Relaxed structures: Fm-3m Pt(110) on Cmmm Nb5B6(010)

6 cells of Pt(110) on 6 of Nb5B6(010), with [1-1-1] along [001]; the film is strained by −1.9% and −3.2% in the plane and +4.8% along its normal. The learned potential PET-MAD placed the film on the substrate, for up to three pairs of terminations. DFT then relaxed up to 6 Å on each side of the interface, with the rest of the substrate held and the rest of the film rigid, and the same atoms of each slab alone.

The interface (B72Nb60Pt54), relaxed in r2SCAN+rVV10:
186
Lattice="0 6.5985 0 -9.4551 0 0 0 0 48" pbc="T T F"
Nb -7.881 3.298 6.809
Nb -4.73 3.298 6.809
Nb -1.578 3.298 6.809
Nb -7.881 6.598 6.809
Nb -4.73 6.598 6.809
Nb -1.578 6.598 6.809
B -6.305 1.646 7.513
B -3.154 1.646 7.513
B -0.002 1.646 7.513
B -6.305 4.945 7.513
B -3.154 4.945 7.513
B -0.002 4.945 7.513
B -7.882 1.648 8.453
B -4.73 1.648 8.453
B -1.579 1.648 8.453
B -7.882 4.947 8.453
B -4.73 4.947 8.453
B -1.579 4.947 8.453
Nb -6.307 3.298 9.353
Nb -3.155 3.298 9.353
Nb -0.003 3.298 9.353
Nb -6.307 6.597 9.353
Nb -3.155 6.597 9.353
Nb -0.003 6.597 9.353
B -7.882 1.649 10.254
B -4.731 1.649 10.254
B -1.579 1.649 10.254
B -7.882 4.948 10.254
B -4.731 4.948 10.254
B -1.579 4.948 10.254
B -6.305 1.65 11.207
B -3.154 1.65 11.207
B -0.002 1.65 11.207
B -6.305 4.949 11.207
B -3.154 4.949 11.207
B -0.002 4.949 11.207
Nb -7.879 0 11.94
Nb -4.728 0 11.94
Nb -1.576 0 11.94
Nb -7.879 3.299 11.94
Nb -4.728 3.299 11.94
Nb -1.576 3.299 11.94
Nb -6.303 1.65 13.762
Nb -3.152 1.65 13.762
Nb 0 1.65 13.762
Nb -6.303 4.949 13.762
Nb -3.152 4.949 13.762
Nb 0 4.949 13.762
B -7.879 0 14.512
B -4.728 0 14.512
B -1.576 0 14.512
B -7.879 3.299 14.512
B -4.728 3.299 14.512
B -1.576 3.299 14.512
B -6.303 0 15.547
B -3.152 0 15.547
B 0 0 15.547
B -6.303 3.299 15.547
B -3.152 3.299 15.547
B 0 3.299 15.547
Nb -7.879 1.65 16.297
Nb -4.728 1.65 16.297
Nb -1.576 1.65 16.297
Nb -7.879 4.949 16.297
Nb -4.728 4.949 16.297
Nb -1.576 4.949 16.297
Nb -6.303 0 18.119
Nb -3.152 0 18.119
Nb 0 0 18.119
Nb -6.303 3.299 18.119
Nb -3.152 3.299 18.119
Nb 0 3.299 18.119
B -7.879 1.65 18.857
B -4.728 1.65 18.857
B -1.576 1.65 18.857
B -7.879 4.949 18.857
B -4.728 4.949 18.857
B -1.576 4.949 18.857
B -6.303 1.65 19.817
B -3.152 1.65 19.817
B 0 1.65 19.817
B -6.303 4.949 19.817
B -3.152 4.949 19.817
B 0 4.949 19.817
Nb -7.879 0 20.719
Nb -4.728 0 20.719
Nb -1.576 0 20.719
Nb -7.879 3.299 20.719
Nb -4.728 3.299 20.719
Nb -1.576 3.299 20.719
B -6.303 1.65 21.621
B -3.152 1.65 21.621
B 0 1.65 21.621
B -6.303 4.949 21.621
B -3.152 4.949 21.621
B 0 4.949 21.621
B -7.879 1.65 22.582
B -4.728 1.65 22.582
B -1.576 1.65 22.582
B -7.879 4.949 22.582
B -4.728 4.949 22.582
B -1.576 4.949 22.582
Nb -6.305 0.001 23.31
Nb -3.152 0 23.309
Nb -9.453 3.298 23.316
Nb -6.306 3.3 23.316
Nb -3.152 3.299 23.315
Nb -9.453 6.598 23.31
Nb -1.563 1.636 25.156
Nb -7.878 1.653 25.174
Nb -4.739 1.65 25.154
Nb -7.88 4.946 25.174
Nb -1.564 4.948 25.154
Nb -4.74 4.962 25.156
B -9.448 0 25.915
B -6.309 0 25.915
B -3.151 0 25.897
B -3.151 3.299 25.883
B -9.444 3.271 25.963
B -6.314 3.327 25.964
B -7.879 0 26.842
B -4.73 0.002 26.847
B -1.572 6.596 26.847
B -7.879 3.299 26.909
B -4.757 3.326 26.865
B -1.546 3.272 26.864
Nb -3.154 1.652 27.642
Nb -3.149 4.946 27.642
Nb -6.308 1.6 27.723
Nb -9.449 4.998 27.723
Nb -9.411 1.51 27.822
Nb -6.348 5.09 27.824
Pt -1.613 3.226 29.098
Pt -7.88 3.298 29.147
Pt -4.69 3.373 29.099
Pt -4.571 0.024 29.224
Pt -1.729 6.575 29.224
Pt -6.947 0.864 30.18
Pt -8.811 5.725 30.183
Pt -0.011 1.959 30.903
Pt -6.293 4.624 30.91
Pt -4.76 2.149 31.296
Pt -1.54 4.436 31.3
Pt -3.15 6.591 31.397
Pt -7.151 2.202 32.536
Pt -8.605 4.383 32.538
Pt -0.702 0.009 32.605
Pt -2.305 2.216 32.566
Pt -3.996 4.368 32.566
Pt -5.599 6.578 32.604
Pt -9.434 2.198 34
Pt -6.321 4.387 34
Pt -7.877 6.592 33.999
Pt -4.733 2.192 34.05
Pt -1.568 4.393 34.052
Pt -3.15 6.592 34.081
Pt -7.09 2.193 35.48
Pt -2.362 2.193 35.48
Pt -8.666 4.392 35.48
Pt -3.938 4.392 35.48
Pt -5.514 6.592 35.48
Pt -0.787 6.592 35.48
Pt -9.454 2.193 36.923
Pt -4.727 2.193 36.923
Pt -6.302 4.392 36.923
Pt -1.575 4.392 36.923
Pt -7.878 6.592 36.923
Pt -3.151 6.592 36.923
Pt -7.09 2.193 38.393
Pt -2.362 2.193 38.393
Pt -8.666 4.393 38.393
Pt -3.938 4.393 38.393
Pt -5.514 6.592 38.393
Pt -0.787 6.592 38.393
Pt -9.45 2.195 39.905
Pt -4.723 2.195 39.905
Pt -6.298 4.395 39.905
Pt -1.571 4.395 39.905
Pt -7.874 6.594 39.905
Pt -3.147 6.594 39.905
Pt -7.086 2.195 41.201
Pt -2.358 2.195 41.201
Pt -8.662 4.395 41.201
Pt -3.934 4.395 41.201
Pt -5.51 6.594 41.201
Pt -0.782 6.594 41.201

The strained slab of Fm-3m Pt(110) alone (Pt54), relaxed in r2SCAN+rVV10:
54
Lattice="0 6.5985 0 -9.4551 0 0 0 0 25.6" pbc="T T F"
Pt -7.084 2.187 7.141
Pt -2.357 2.187 7.141
Pt -8.66 4.387 7.141
Pt -3.932 4.387 7.141
Pt -5.508 6.586 7.141
Pt -0.781 6.586 7.141
Pt -9.448 2.187 8.421
Pt -4.72 2.187 8.421
Pt -6.296 4.387 8.421
Pt -1.569 4.387 8.421
Pt -7.872 6.586 8.421
Pt -3.144 6.586 8.421
Pt -7.085 2.187 9.936
Pt -2.357 2.187 9.936
Pt -8.66 4.387 9.936
Pt -3.933 4.387 9.936
Pt -5.509 6.586 9.936
Pt -0.781 6.586 9.936
Pt -9.448 2.187 11.353
Pt -4.721 2.187 11.353
Pt -6.297 4.387 11.353
Pt -1.569 4.387 11.353
Pt -7.873 6.586 11.353
Pt -3.145 6.586 11.353
Pt -7.085 2.187 12.803
Pt -2.357 2.187 12.803
Pt -8.661 4.386 12.803
Pt -3.933 4.386 12.803
Pt -5.509 6.586 12.803
Pt -0.781 6.586 12.803
Pt -9.449 2.187 14.247
Pt -4.721 2.187 14.247
Pt -6.297 4.387 14.247
Pt -1.57 4.387 14.247
Pt -7.873 6.586 14.247
Pt -3.146 6.586 14.247
Pt -7.085 2.188 15.716
Pt -2.357 2.188 15.716
Pt -8.661 4.387 15.716
Pt -3.933 4.387 15.716
Pt -5.509 6.587 15.716
Pt -0.781 6.587 15.716
Pt -9.445 2.189 17.229
Pt -4.717 2.189 17.229
Pt -6.293 4.389 17.229
Pt -1.566 4.389 17.229
Pt -7.869 6.588 17.229
Pt -3.142 6.588 17.229
Pt -7.081 2.19 18.525
Pt -2.353 2.19 18.525
Pt -8.656 4.389 18.525
Pt -3.929 4.389 18.525
Pt -5.505 6.589 18.525
Pt -0.777 6.589 18.525

The interface (B72Nb60Pt54), relaxed in r2SCAN+rVV10:
186
Lattice="0 6.5985 0 -9.4551 0 0 0 0 48" pbc="T T F"
Nb -6.306 1.648 6.813
Nb -3.154 1.648 6.813
Nb -0.002 1.648 6.813
Nb -6.306 4.948 6.813
Nb -3.154 4.948 6.813
Nb -0.002 4.948 6.813
B -7.881 3.294 7.552
B -4.729 3.294 7.552
B -1.577 3.294 7.552
B -7.881 6.593 7.552
B -4.729 6.593 7.552
B -1.577 6.593 7.552
B -6.304 3.297 8.534
B -3.153 3.297 8.534
B -0.001 3.297 8.534
B -6.304 6.597 8.534
B -3.153 6.597 8.534
B -0.001 6.597 8.534
Nb -7.878 1.647 9.292
Nb -4.726 1.647 9.292
Nb -1.574 1.647 9.292
Nb -7.878 4.946 9.292
Nb -4.726 4.946 9.292
Nb -1.574 4.946 9.292
Nb -6.303 0.001 11.117
Nb -3.151 0.001 11.117
Nb 0 0.001 11.117
Nb -6.303 3.3 11.117
Nb -3.151 3.3 11.117
Nb 0 3.3 11.117
B -7.879 1.65 11.847
B -4.728 1.65 11.847
B -1.576 1.65 11.847
B -7.879 4.949 11.847
B -4.728 4.949 11.847
B -1.576 4.949 11.847
B -6.303 1.65 12.808
B -3.152 1.65 12.808
B 0 1.65 12.808
B -6.303 4.949 12.808
B -3.152 4.949 12.808
B 0 4.949 12.808
Nb -7.879 0 13.71
Nb -4.728 0 13.71
Nb -1.576 0 13.71
Nb -7.879 3.299 13.71
Nb -4.728 3.299 13.71
Nb -1.576 3.299 13.71
B -6.303 1.65 14.611
B -3.152 1.65 14.611
B 0 1.65 14.611
B -6.303 4.949 14.611
B -3.152 4.949 14.611
B 0 4.949 14.611
B -7.879 1.65 15.572
B -4.728 1.65 15.572
B -1.576 1.65 15.572
B -7.879 4.949 15.572
B -4.728 4.949 15.572
B -1.576 4.949 15.572
Nb -6.303 0 16.309
Nb -3.152 0 16.309
Nb 0 0 16.309
Nb -6.303 3.299 16.309
Nb -3.152 3.299 16.309
Nb 0 3.299 16.309
Nb -7.879 1.65 18.131
Nb -4.728 1.65 18.131
Nb -1.576 1.65 18.131
Nb -7.879 4.949 18.131
Nb -4.728 4.949 18.131
Nb -1.576 4.949 18.131
B -6.303 0 18.881
B -3.152 0 18.881
B 0 0 18.881
B -6.303 3.299 18.881
B -3.152 3.299 18.881
B 0 3.299 18.881
B -7.879 0 19.917
B -4.728 0 19.917
B -1.576 0 19.917
B -7.879 3.299 19.917
B -4.728 3.299 19.917
B -1.576 3.299 19.917
Nb -6.303 1.65 20.666
Nb -3.152 1.65 20.666
Nb 0 1.65 20.666
Nb -6.303 4.949 20.666
Nb -3.152 4.949 20.666
Nb 0 4.949 20.666
Nb -7.879 0 22.488
Nb -4.728 0 22.488
Nb -1.576 0 22.488
Nb -7.879 3.299 22.488
Nb -4.728 3.299 22.488
Nb -1.576 3.299 22.488
B -6.301 1.646 23.23
B -3.152 1.65 23.232
B -0.002 1.653 23.23
B -6.302 4.947 23.22
B -3.152 4.949 23.224
B -0.002 4.951 23.22
B -7.879 1.65 24.179
B -4.724 1.645 24.19
B -1.579 1.655 24.19
B -7.879 4.949 24.169
B -1.575 4.947 24.172
B -4.728 4.951 24.172
Nb -3.152 0.01 25.102
Nb -0.008 0.011 25.085
Nb -6.295 3.289 25.085
Nb -3.15 3.289 25.102
Nb -0.007 3.304 25.089
Nb -6.296 6.593 25.089
B -7.879 1.649 25.98
B -4.713 1.622 26.041
B -1.589 1.677 26.042
B -7.879 4.949 25.976
B -1.576 4.947 25.986
B -4.727 4.951 25.986
B -6.268 1.617 26.885
B -3.151 1.65 26.922
B -0.034 1.682 26.885
B -3.151 4.949 26.857
B -0.001 4.945 26.862
B -6.301 4.952 26.862
Nb -7.907 0 27.65
Nb -7.851 3.298 27.65
Nb -4.71 3.362 27.73
Nb -1.591 6.535 27.731
Nb -1.635 3.422 27.788
Nb -4.668 6.477 27.787
Pt -6.348 1.532 29.104
Pt -9.409 1.767 29.105
Pt -3.152 1.648 29.157
Pt -9.329 4.945 29.215
Pt -6.425 4.952 29.214
Pt -4.073 4.068 30.193
Pt -2.227 5.823 30.191
Pt -4.737 0.312 30.91
Pt -1.566 2.968 30.919
Pt -0.025 0.486 31.278
Pt -6.272 2.8 31.281
Pt -7.877 4.942 31.373
Pt -2.416 0.555 32.537
Pt -3.884 2.731 32.538
Pt -7.029 0.571 32.55
Pt -8.723 2.716 32.55
Pt -0.867 4.925 32.6
Pt -5.431 4.961 32.602
Pt -9.454 0.542 34.039
Pt -4.706 0.549 33.997
Pt -6.299 2.744 34.041
Pt -1.592 2.738 33.997
Pt -3.148 4.943 33.992
Pt -7.876 4.942 34.068
Pt -7.088 0.543 35.472
Pt -2.361 0.543 35.472
Pt -8.664 2.743 35.472
Pt -3.937 2.743 35.472
Pt -5.512 4.942 35.472
Pt -0.785 4.942 35.472
Pt -9.453 0.544 36.916
Pt -4.725 0.544 36.916
Pt -6.301 2.743 36.916
Pt -1.573 2.743 36.916
Pt -7.877 4.943 36.916
Pt -3.149 4.943 36.916
Pt -7.088 0.544 38.385
Pt -2.361 0.544 38.385
Pt -8.664 2.744 38.385
Pt -3.937 2.744 38.385
Pt -5.512 4.943 38.385
Pt -0.785 4.943 38.385
Pt -9.448 0.546 39.898
Pt -4.721 0.546 39.898
Pt -6.297 2.745 39.898
Pt -1.569 2.745 39.898
Pt -7.873 4.945 39.898
Pt -3.145 4.945 39.898
Pt -7.084 0.546 41.194
Pt -2.357 0.546 41.194
Pt -8.66 2.746 41.194
Pt -3.932 2.746 41.194
Pt -5.508 4.945 41.194
Pt -0.781 4.945 41.194
